Relaxed surfaces of CuPt2O3 (Cccm)

Miller indices refer to the conventional cell with roughly a = 12.8 Å, b = 4.3 Å, c = 5.3 Å. A slab's termination, or an adsorbate's site, needn't be the most stable one. Unless it was free, the lattice is the bulk crystal's, which may come from another functional.

A (311) slab (16 Cu, 48 O and 32 Pt atoms), relaxed in r2SCAN+rVV10:
96
Lattice="6.76 0 0 1.3132 16.26 0 0 0 23.4988" pbc="T T F"
O 1.071 2.825 7.167
O 2.38 5.59 7.221
O 5.107 10.955 7.167
O 6.417 13.72 7.221
O 6.419 0.24 7.281
O 3.696 8.37 7.281
Cu 4.855 0.998 7.838
Pt 2.727 3.692 7.816
Pt 6.214 3.675 7.801
Cu 2.131 9.128 7.838
Pt 3.491 11.805 7.801
Pt 6.764 11.822 7.816
Cu 1.325 1.046 7.878
Pt 0.736 6.407 7.868
Pt 4.047 6.511 7.873
Cu 5.362 9.176 7.878
Pt 4.773 14.537 7.868
Pt 1.324 14.641 7.873
O 3.137 1.764 8.372
O 4.454 4.588 8.446
O 7.174 9.894 8.372
O 1.73 12.718 8.446
O 5.77 7.357 8.503
O 3.047 15.487 8.503
O 5.1 0.78 9.815
O 6.424 3.587 9.824
O 2.377 8.909 9.815
O 3.701 11.717 9.824
O 1.01 6.36 9.858
O 5.047 14.49 9.858
Pt 3.424 1.674 10.39
Pt 6.779 1.674 10.442
Pt 1.386 4.476 10.442
Cu 6.082 7.16 10.414
Pt 4.055 9.804 10.442
Pt 7.46 9.804 10.39
Pt 5.422 12.606 10.442
Cu 3.358 15.29 10.414
Pt 4.725 4.468 10.462
Cu 2.724 7.132 10.468
Pt 2.002 12.598 10.462
Cu 6.761 15.262 10.468
O 1.728 2.577 11.084
O 3.054 5.34 11.145
O 4.419 7.932 11.056
O 5.765 10.707 11.084
O 7.091 13.47 11.145
O 1.696 16.062 11.056
O 3.719 1.562 12.414
O 5.064 4.337 12.443
O 6.429 6.928 12.354
O 0.995 9.692 12.414
O 2.341 12.467 12.443
O 3.706 15.058 12.354
Cu 6.759 5.136 13.031
Pt 4.758 7.801 13.037
Cu 4.036 13.266 13.031
Pt 2.035 15.931 13.037
Pt 2.023 2.465 13.109
Pt 5.428 2.465 13.057
Cu 3.402 5.109 13.084
Pt 1.338 7.792 13.057
Pt 2.705 10.595 13.057
Pt 6.06 10.595 13.109
Cu 7.438 13.239 13.084
Pt 5.375 15.922 13.057
O 1.713 5.909 13.641
O 5.75 14.039 13.641
O 5.782 0.551 13.675
O 0.346 3.359 13.683
O 3.059 8.681 13.675
O 4.383 11.489 13.683
O 3.713 4.912 14.996
O 7.75 13.042 14.996
O 2.31 2.374 15.127
O 5.03 7.681 15.053
O 6.346 10.504 15.127
O 2.306 15.811 15.053
Cu 4.121 3.093 15.62
Pt 5.436 5.757 15.625
Pt 1.987 5.862 15.631
Cu 1.398 11.223 15.62
Pt 2.713 13.887 15.625
Pt 6.024 13.992 15.631
Pt 2.72 0.446 15.683
Pt 5.993 0.463 15.698
Cu 0.592 3.141 15.661
Pt 3.269 8.593 15.698
Pt 6.756 8.576 15.683
Cu 4.629 11.271 15.661
O 5.788 3.899 16.218
O 3.064 12.029 16.218
O 4.376 1.313 16.332
O 7.103 6.679 16.278
O 1.653 9.443 16.332
O 4.38 14.809 16.278

A (100) slab (4 Cu, 12 O and 8 Pt atoms), relaxed in r2SCAN+rVV10:
24
Lattice="4.2652 0 0 0 5.2446 0 0 0 27.0978" pbc="T T F"
Cu 0.794 0 7.761
O 2.123 1.292 8.102
O 2.123 3.952 8.102
Pt 3.135 0 9.239
Pt 1.166 2.622 9.192
O 0.037 1.312 10.335
O 0.037 3.933 10.335
Pt 1.112 0 11.457
Pt 3.231 2.622 11.457
O 2.17 1.311 12.567
O 2.17 3.933 12.567
Cu 1.087 2.622 13.533
Cu 3.22 0 13.569
O 0.037 1.311 14.536
O 0.037 3.934 14.536
Pt 1.098 0 15.646
Pt 3.244 2.622 15.646
O 2.169 1.311 16.768
O 2.169 3.934 16.768
Pt 3.299 0 17.911
Pt 1.002 2.622 17.864
O 4.255 1.33 19.001
O 4.255 3.915 19.001
Cu 2.926 2.622 19.342

A (110) slab (12 Cu, 36 O and 24 Pt atoms, net moment 1.9 μB), relaxed in r2SCAN+rVV10:
72
Lattice="5.2446 0 0 0 13.5658 0 0 0 26.3666" pbc="T T F"
O 1.293 6.775 7.403
O 3.959 13.497 7.392
Cu 5.218 9.579 7.722
Pt 2.482 12.477 7.992
Pt 2.736 5.703 8.088
Pt 5.01 7.237 8.449
O 1.296 10.872 8.442
Pt 0.184 0.427 8.489
O 1.424 4.14 8.531
O 3.933 4.169 8.519
O 3.895 10.803 8.478
Cu 2.685 2.885 9.214
Cu 2.585 9.638 9.262
O 1.39 1.48 9.77
O 3.962 1.499 9.791
Pt 0.049 4.746 9.784
O 3.877 8.235 9.83
Pt 5.224 11.528 9.799
O 1.336 8.298 9.906
Pt 2.668 0.134 10.51
Pt 2.599 6.897 10.565
Cu 0.04 2.059 11.073
Cu 5.226 8.839 11.12
O 1.325 5.455 11.229
O 3.935 5.454 11.2
O 1.329 12.268 11.183
O 3.937 12.253 11.202
Pt 2.618 10.843 11.848
Pt 2.64 4.037 11.86
O 3.961 2.634 12.442
O 1.326 2.631 12.454
O 1.302 9.446 12.463
O 3.918 9.43 12.462
Pt 5.238 6.179 12.582
Pt 0.015 12.96 12.565
Cu 2.648 1.364 13.161
Cu 2.601 8.173 13.202
Pt 0.014 3.36 13.792
Pt 5.232 10.145 13.803
O 1.33 0.111 13.905
O 3.945 0.092 13.905
O 1.29 6.908 13.934
O 3.925 6.911 13.918
Pt 2.612 5.506 14.515
Pt 2.628 12.263 14.522
O 3.928 4.087 15.145
Cu 0.021 0.706 15.241
O 1.317 4.088 15.174
O 3.915 10.834 15.184
O 1.308 10.856 15.17
Cu 5.208 7.482 15.297
Pt 2.653 2.646 15.805
Pt 2.576 9.408 15.863
O 3.912 1.239 16.459
O 1.373 1.308 16.528
Pt 5.204 4.791 16.593
O 1.281 8.048 16.586
O 3.854 8.059 16.593
Pt 0.016 11.581 16.57
Cu 2.657 13.473 17.107
Cu 2.563 6.652 17.169
O 3.829 5.393 17.849
Pt 0.247 2.31 17.911
O 1.317 5.367 17.865
Pt 5.061 9.119 17.863
O 3.941 12.224 17.927
O 1.333 12.327 17.884
Pt 2.519 3.827 18.273
Pt 2.77 10.62 18.373
Cu 0.001 13.545 18.639
O 3.962 2.748 18.969
O 1.28 9.622 18.98

A (011) slab (16 Cu, 48 O and 32 Pt atoms, net moment 0.3 μB), relaxed in r2SCAN+rVV10 with the first 36 atoms held:
96
Lattice="6.76 0 0 0 12.8778 0 0 0 27.4815" pbc="T T F"
O 6.464 0 12.086
Pt 1.404 1.123 12.074
Pt 4.764 1.123 12.099
O 3.084 2.233 12.086
O 6.464 4.206 12.086
Pt 1.384 5.316 12.099
Pt 4.784 5.316 12.074
O 3.084 6.439 12.086
O 6.464 8.672 12.086
Cu 1.394 9.658 12.086
Cu 4.774 9.658 12.086
O 3.084 10.645 12.086
O 1.739 0 13.741
O 5.119 2.233 13.741
Cu 0.049 3.219 13.741
Cu 3.429 3.219 13.741
O 1.739 4.206 13.741
O 5.119 6.439 13.741
Pt 0.059 7.562 13.728
O 1.739 8.672 13.741
O 5.119 10.645 13.741
Pt 3.439 11.755 13.728
Pt 3.418 7.562 13.753
Pt 0.038 11.755 13.753
O 3.773 0 15.395
Pt 2.073 1.123 15.408
Pt 5.473 1.123 15.383
O 0.393 2.233 15.395
O 3.773 4.206 15.395
Pt 2.093 5.316 15.383
Pt 5.453 5.316 15.408
O 0.393 6.439 15.395
O 3.773 8.672 15.395
Cu 2.083 9.658 15.395
Cu 5.463 9.658 15.395
O 0.393 10.645 15.395
O 3.701 6.522 7.212
O 0.336 8.615 7.246
O 3.638 2.346 7.266
O 0.271 4.01 7.261
Pt 2.008 7.512 7.313
Pt 5.413 7.647 7.27
Cu 1.897 2.979 7.402
Cu 5.282 3.361 7.424
Pt 0.692 5.296 8.742
Pt 4.021 1.13 8.801
Pt 4.037 5.349 8.804
O 5.747 6.405 8.807
O 2.452 8.79 8.807
Cu 0.606 9.618 8.821
Cu 4.166 9.72 8.801
O 5.742 10.662 8.784
O 2.363 12.868 8.773
Pt 0.705 1.016 8.865
O 5.747 2.119 8.89
O 2.368 4.267 8.856
O 4.419 4.201 10.449
O 1.064 6.455 10.415
Pt 2.764 7.59 10.43
O 1.033 10.642 10.424
Pt 2.715 11.746 10.41
Pt 6.112 11.746 10.395
O 4.414 12.854 10.431
O 1.041 2.243 10.456
Cu 6.074 3.161 10.478
Cu 2.726 3.25 10.471
Pt 6.112 7.546 10.467
O 4.445 8.645 10.495
O 2.431 2.254 17.026
O 5.806 4.188 17.035
O 2.455 6.468 17.04
O 2.41 10.675 16.987
Pt 4.101 11.712 17.037
Pt 0.742 11.784 17.012
O 5.795 12.829 16.998
Cu 0.765 3.242 17.068
Cu 4.123 3.21 17.087
Pt 0.747 7.566 17.101
Pt 4.159 7.561 17.065
O 5.836 8.664 17.054
O 1.106 4.305 18.624
Pt 2.795 5.273 18.606
Pt 6.202 5.425 18.567
Cu 6.265 9.729 18.637
O 1.073 0.07 18.664
Pt 2.825 1.12 18.655
O 4.452 2.238 18.742
O 4.502 6.407 18.671
O 1.119 8.67 18.701
Cu 2.713 9.592 18.666
O 4.421 10.504 18.657
Pt 6.079 1.167 18.832
Pt 4.916 11.917 20.103
O 6.557 10.79 20.173
Pt 1.512 11.7 20.186
O 3.194 12.829 20.224
